Relaxed surfaces of Ti2AsH (Cmcm)

Miller indices refer to the conventional cell with roughly a = 3.4 Å, b = 11.4 Å, c = 5.3 Å. A slab's termination, or an adsorbate's site, needn't be the most stable one. Unless it was free, the lattice is the bulk crystal's, which may come from another functional.

A (130) slab (8 As, 8 H and 16 Ti atoms), relaxed in r2SCAN:
32
Lattice="5.2503 0 0 0 7.6535 0 0 0 24.0952" pbc="T T F"
H 1.313 6.571 7.447
As 1.313 2.218 7.834
Ti 1.313 4.747 8.182
As 3.938 5.366 8.204
Ti 0.019 7.625 8.389
Ti 2.607 7.625 8.389
Ti 3.938 2.81 8.585
H 3.938 1.002 9.119
H 1.313 4.3 9.959
Ti 1.313 2.477 10.525
As 1.313 7.602 10.567
Ti 2.628 5.342 10.742
Ti 5.248 5.342 10.742
Ti 3.938 0.524 11.004
As 3.938 3.111 11.077
H 3.938 6.327 11.652
H 1.313 2.103 12.443
As 1.313 5.318 13.018
Ti 1.313 0.252 13.092
Ti 0.003 3.087 13.353
Ti 2.623 3.087 13.353
As 3.938 0.828 13.528
Ti 3.938 5.952 13.57
H 3.938 4.13 14.136
H 1.313 7.428 14.976
Ti 1.313 5.619 15.51
Ti 2.644 0.804 15.706
Ti 5.232 0.804 15.706
As 1.313 3.063 15.892
Ti 3.938 3.682 15.914
As 3.938 6.211 16.261
H 3.938 1.859 16.648

A (130) slab with Cl added as an adsorbate (16 As, 1 Cl, 16 H and 32 Ti atoms), relaxed in r2SCAN with the first 32 atoms held:
65
Lattice="5.2503 7.6535 0 -5.2503 7.6535 0 0 0 24.0952" pbc="T T F"
H -3.938 6.571 6.197
H 1.313 6.571 6.197
As 1.313 2.218 6.584
As 1.313 9.872 6.584
Ti 1.313 4.747 6.932
Ti 1.313 12.401 6.932
As -1.313 5.366 6.954
As -1.313 13.02 6.954
Ti -5.232 7.625 7.139
Ti -2.644 7.625 7.139
Ti 0.019 7.625 7.139
Ti 2.607 7.625 7.139
Ti -1.313 2.81 7.335
Ti -1.313 10.464 7.335
H -1.313 8.655 7.869
H 3.938 8.655 7.869
H 1.313 4.3 8.709
H 1.313 11.954 8.709
Ti 1.313 2.477 9.275
As -3.938 7.602 9.317
As 1.313 7.602 9.317
Ti 1.313 10.131 9.275
Ti -2.623 5.342 9.492
Ti -0.003 5.342 9.492
Ti 2.628 5.342 9.492
Ti -0.003 12.996 9.492
As -1.313 3.111 9.827
Ti -1.313 8.177 9.754
Ti 3.938 8.177 9.754
As -1.313 10.765 9.827
H -1.313 6.327 10.402
H 3.938 6.327 10.402
H 1.313 2.088 11.19
H 1.313 9.739 11.189
As 1.313 5.305 11.736
Ti -3.937 7.892 11.835
Ti 1.313 7.898 11.84
As 1.313 12.962 11.815
Ti 0.001 3.074 12.09
Ti -2.626 10.727 12.09
Ti 0.007 10.721 12.096
Ti 2.618 10.721 12.097
Ti -1.302 5.93 12.305
Ti 3.928 5.93 12.305
As -1.322 8.465 12.295
As 3.947 8.465 12.295
H -1.317 4.107 12.881
H -1.307 11.76 12.881
H -3.937 7.442 13.661
H 1.313 7.419 13.723
Ti 1.313 5.579 14.209
Ti 1.313 13.305 14.381
Ti -0.021 0.767 14.52
Ti -2.603 8.421 14.521
Ti -0.018 8.45 14.463
Ti 2.645 8.45 14.463
As 1.313 3.041 14.563
Ti -1.292 3.643 14.661
As 1.313 10.72 14.652
Ti -1.331 11.297 14.661
As -1.18 6.154 14.974
As 3.806 6.154 14.974
H -1.297 9.492 15.439
H 3.924 9.492 15.439
Cl -3.937 7.425 16.368

A (130) slab with Cl added as an adsorbate (16 As, 1 Cl, 16 H and 32 Ti atoms), relaxed in r2SCAN with the first 32 atoms held:
65
Lattice="5.2503 7.6535 0 -5.2503 7.6535 0 0 0 24.0952" pbc="T T F"
H -3.938 6.571 6.197
H 1.313 6.571 6.197
As 1.313 2.218 6.584
As 1.313 9.872 6.584
Ti 1.313 4.747 6.932
Ti 1.313 12.401 6.932
As -1.313 5.366 6.954
As -1.313 13.02 6.954
Ti -5.232 7.625 7.139
Ti -2.644 7.625 7.139
Ti 0.019 7.625 7.139
Ti 2.607 7.625 7.139
Ti -1.313 2.81 7.335
Ti -1.313 10.464 7.335
H -1.313 8.655 7.869
H 3.938 8.655 7.869
H 1.313 4.3 8.709
H 1.313 11.954 8.709
Ti 1.313 2.477 9.275
As -3.938 7.602 9.317
As 1.313 7.602 9.317
Ti 1.313 10.131 9.275
Ti -2.623 5.342 9.492
Ti -0.003 5.342 9.492
Ti 2.628 5.342 9.492
Ti -0.003 12.996 9.492
As -1.313 3.111 9.827
Ti -1.313 8.177 9.754
Ti 3.938 8.177 9.754
As -1.313 10.765 9.827
H -1.313 6.327 10.402
H 3.938 6.327 10.402
H 1.297 2.117 11.191
H 1.328 9.771 11.191
As 1.301 5.322 11.772
Ti -3.942 7.914 11.83
Ti 1.317 7.914 11.83
As 1.324 12.976 11.772
Ti -0.006 3.096 12.124
Ti -2.636 10.749 12.101
Ti 0.011 10.749 12.101
Ti 2.632 10.75 12.124
Ti -1.312 5.912 12.326
Ti 3.938 5.948 12.325
As -1.313 8.477 12.271
As 3.938 8.487 12.267
H -1.313 11.779 12.889
H -1.313 4.092 13.033
H -3.926 7.438 13.708
H 1.301 7.438 13.708
Ti 1.319 5.642 14.264
Ti 1.306 13.296 14.264
Ti -0.017 0.791 14.439
Ti 2.642 8.445 14.439
Ti -2.602 8.465 14.447
Ti -0.023 8.465 14.447
As 1.316 3.072 14.6
As 1.309 10.726 14.6
Ti -1.312 11.344 14.671
Ti -1.312 3.672 15.04
As 3.938 6.213 15.009
As -1.312 6.256 14.978
H 3.938 9.4 15.381
H -1.312 9.518 15.393
Cl -1.313 3.629 17.3

A (130) slab with OH added as an adsorbate (16 As, 17 H, 1 O and 32 Ti atoms), relaxed in r2SCAN with the first 32 atoms held:
66
Lattice="5.2503 7.6535 0 -5.2503 7.6535 0 0 0 24.0952" pbc="T T F"
H -3.938 6.571 6.197
H 1.313 6.571 6.197
As 1.313 2.218 6.584
As 1.313 9.872 6.584
Ti 1.313 4.747 6.932
Ti 1.313 12.401 6.932
As -1.313 5.366 6.954
As -1.313 13.02 6.954
Ti -5.232 7.625 7.139
Ti -2.644 7.625 7.139
Ti 0.019 7.625 7.139
Ti 2.607 7.625 7.139
Ti -1.313 2.81 7.335
Ti -1.313 10.464 7.335
H -1.313 8.655 7.869
H 3.938 8.655 7.869
H 1.313 4.3 8.709
H 1.313 11.954 8.709
Ti 1.313 2.477 9.275
As -3.938 7.602 9.317
As 1.313 7.602 9.317
Ti 1.313 10.131 9.275
Ti -2.623 5.342 9.492
Ti -0.003 5.342 9.492
Ti 2.628 5.342 9.492
Ti -0.003 12.996 9.492
As -1.313 3.111 9.827
Ti -1.313 8.177 9.754
Ti 3.938 8.177 9.754
As -1.313 10.765 9.827
H -1.313 6.327 10.402
H 3.938 6.327 10.402
H 1.313 2.093 11.192
H 1.313 9.749 11.184
As 1.313 12.966 11.744
As 1.313 5.308 11.81
Ti -3.938 7.904 11.844
Ti 1.312 7.897 11.813
Ti 0.004 3.073 12.103
Ti -2.629 10.727 12.103
Ti 0.002 10.734 12.087
Ti 2.623 10.735 12.087
Ti -1.315 5.937 12.316
Ti 3.94 5.937 12.316
As -1.311 8.471 12.292
As 3.936 8.471 12.292
H -1.312 4.114 12.886
H -1.313 11.768 12.886
H 1.313 7.462 13.571
H -3.938 7.43 13.725
Ti 1.313 13.241 14.222
Ti 1.313 5.685 14.356
Ti -0.021 0.805 14.47
Ti -0.011 8.416 14.495
Ti 2.636 8.416 14.495
Ti -2.604 8.459 14.47
As 1.312 10.693 14.557
As 1.313 3.081 14.662
Ti -1.324 3.654 14.663
Ti -1.301 11.307 14.663
As -1.463 6.162 15.006
As 4.088 6.162 15.007
H -1.307 9.494 15.432
H 3.933 9.494 15.432
O 1.312 7.389 15.759
H 1.313 7.233 16.707

A (130) slab with OH added as an adsorbate (16 As, 17 H, 1 O and 32 Ti atoms), relaxed in r2SCAN with the first 32 atoms held:
66
Lattice="5.2503 7.6535 0 -5.2503 7.6535 0 0 0 24.0952" pbc="T T F"
H -3.938 6.571 6.197
H 1.313 6.571 6.197
As 1.313 2.218 6.584
As 1.313 9.872 6.584
Ti 1.313 4.747 6.932
Ti 1.313 12.401 6.932
As -1.313 5.366 6.954
As -1.313 13.02 6.954
Ti -5.232 7.625 7.139
Ti -2.644 7.625 7.139
Ti 0.019 7.625 7.139
Ti 2.607 7.625 7.139
Ti -1.313 2.81 7.335
Ti -1.313 10.464 7.335
H -1.313 8.655 7.869
H 3.938 8.655 7.869
H 1.313 4.3 8.709
H 1.313 11.954 8.709
Ti 1.313 2.477 9.275
As -3.938 7.602 9.317
As 1.313 7.602 9.317
Ti 1.313 10.131 9.275
Ti -2.623 5.342 9.492
Ti -0.003 5.342 9.492
Ti 2.628 5.342 9.492
Ti -0.003 12.996 9.492
As -1.313 3.111 9.827
Ti -1.313 8.177 9.754
Ti 3.938 8.177 9.754
As -1.313 10.765 9.827
H -1.313 6.327 10.402
H 3.938 6.327 10.402
H 1.312 2.079 11.188
H 1.313 9.741 11.192
As 1.313 5.315 11.744
As 1.313 12.952 11.745
Ti -3.937 7.896 11.838
Ti 1.313 7.907 11.85
Ti 0.005 3.076 12.075
Ti -2.63 10.729 12.075
Ti 0 10.713 12.105
Ti 2.625 10.712 12.106
Ti -1.314 5.928 12.304
Ti 3.938 5.928 12.304
As -1.333 8.465 12.319
As 3.959 8.465 12.319
H -1.305 4.103 12.881
H -1.32 11.757 12.881
H -3.939 7.386 13.692
H 1.312 7.43 13.728
Ti 1.313 5.614 14.228
Ti 1.313 13.16 14.207
As 1.312 3.075 14.485
Ti -0.033 8.422 14.487
Ti 2.657 8.422 14.486
Ti 0.021 0.759 14.58
Ti -2.648 8.413 14.579
As 1.312 10.663 14.639
Ti -1.325 3.634 14.658
Ti -1.301 11.288 14.658
As -1.274 6.142 15.01
As 3.898 6.142 15.009
H -1.301 9.49 15.451
H 3.925 9.489 15.453
O -3.938 8.096 16.119
H -3.934 7.43 16.808

A (130) slab (10 As, 10 H and 20 Ti atoms), relaxed in r2SCAN:
40
Lattice="5.2503 0 0 0 7.6535 0 0 0 26.6332" pbc="T T F"
H 1.313 6.586 7.463
As 1.313 2.218 7.826
Ti 1.313 4.754 8.169
As 3.938 5.374 8.2
Ti 0.017 7.635 8.412
Ti 2.608 7.635 8.412
Ti 3.938 2.81 8.573
H 3.938 1.007 9.156
H 1.313 4.296 9.944
Ti 1.313 2.474 10.503
As 1.313 7.607 10.597
Ti 2.626 5.344 10.725
Ti 5.249 5.344 10.725
Ti 3.938 0.546 11.057
As 3.938 3.116 11.06
H 3.938 6.337 11.622
H 1.313 2.089 12.426
As 1.313 5.321 13.013
Ti 1.313 0.248 13.128
Ti 0 3.069 13.317
Ti 2.625 3.069 13.317
Ti 3.938 5.889 13.505
As 3.938 0.816 13.621
H 3.938 4.048 14.207
H 1.313 7.454 15.011
As 1.313 3.021 15.573
Ti 1.313 5.591 15.577
Ti 0.001 0.793 15.908
Ti 2.624 0.793 15.908
As 3.938 6.184 16.036
Ti 3.938 3.664 16.131
H 3.938 1.841 16.689
H 1.313 5.13 17.477
Ti 1.313 3.327 18.061
Ti 2.642 6.156 18.221
Ti 5.233 6.156 18.221
As 1.313 0.763 18.433
Ti 3.938 1.384 18.465
As 3.938 3.919 18.807
H 3.938 7.205 19.17

A (150) slab (12 As, 12 H and 24 Ti atoms), relaxed in r2SCAN:
48
Lattice="5.2503 0 0 0 10.2647 0 0 0 26.3753" pbc="T T F"
H 1.313 9.897 7.273
As 3.938 8.27 7.989
Ti 1.313 8.181 8.082
Ti 0.008 0.208 8.577
Ti 2.618 0.208 8.577
As 1.313 2.465 8.608
H 1.313 6.605 9.208
Ti 3.938 2.711 9.52
Ti 1.313 4.707 9.649
H 3.938 0.807 9.687
As 3.938 5.211 9.89
Ti 2.641 7.421 10.355
Ti 5.235 7.421 10.355
As 1.313 9.634 10.594
H 1.313 3.755 11.227
Ti 1.313 1.828 11.271
Ti 3.938 10.117 11.341
H 3.938 8.183 11.454
As 3.938 2.346 11.99
Ti 2.631 4.593 12.238
Ti 5.245 4.593 12.238
As 1.313 6.819 12.52
H 1.313 0.967 13.02
Ti 3.938 7.254 13.219
Ti 1.313 9.296 13.157
H 3.938 5.318 13.355
As 3.938 9.731 13.856
Ti 0.006 1.692 14.138
Ti 2.619 1.692 14.138
As 1.313 3.939 14.385
H 1.313 8.367 14.921
Ti 1.313 6.433 15.034
H 3.938 2.53 15.148
Ti 3.938 4.457 15.104
As 3.938 6.916 15.782
Ti 0.016 9.129 16.021
Ti 2.61 9.129 16.021
As 1.313 1.074 16.485
Ti 3.938 1.578 16.727
H 1.313 5.478 16.689
Ti 1.313 3.574 16.855
H 3.938 9.945 17.167
As 3.938 3.82 17.768
Ti 2.633 6.077 17.799
Ti 5.243 6.077 17.799
Ti 3.938 8.369 18.293
As 1.313 8.28 18.386
H 3.938 6.653 19.103

A (011) slab (10 As, 10 H and 20 Ti atoms), relaxed in r2SCAN:
40
Lattice="3.4201 0 0 0 12.5139 0 0 0 25.4998" pbc="T T F"
H 0 8.374 7.035
As 0 2.138 7.492
Ti 1.71 3.92 8.014
Ti 1.71 7.785 7.985
Ti 0 10.006 7.959
Ti 1.71 0.541 8.417
H 0 11.937 8.374
As 0 5.896 8.487
H 1.71 3.382 9.751
As 1.71 9.568 9.849
Ti 0 2.499 10.207
Ti 0 11.475 10.234
Ti 1.71 5.127 10.345
Ti 0 7.734 10.556
As 1.71 0.794 11.008
H 1.71 6.888 10.998
H 0 10.802 12.009
As 0 4.346 12.211
Ti 1.71 9.92 12.495
Ti 0 0 12.75
Ti 1.71 6.257 12.75
Ti 1.71 2.594 13.005
As 0 8.168 13.289
H 0 1.712 13.491
H 1.71 5.626 14.502
As 1.71 11.72 14.492
Ti 0 4.78 14.944
Ti 1.71 7.387 15.155
Ti 0 1.039 15.266
Ti 0 10.015 15.293
As 1.71 2.946 15.651
H 1.71 9.132 15.749
As 0 6.618 17.013
H 0 0.577 17.125
Ti 1.71 11.973 17.083
Ti 0 2.508 17.541
Ti 1.71 4.729 17.515
Ti 1.71 8.594 17.486
As 0 10.376 18.007
H 0 4.14 18.465
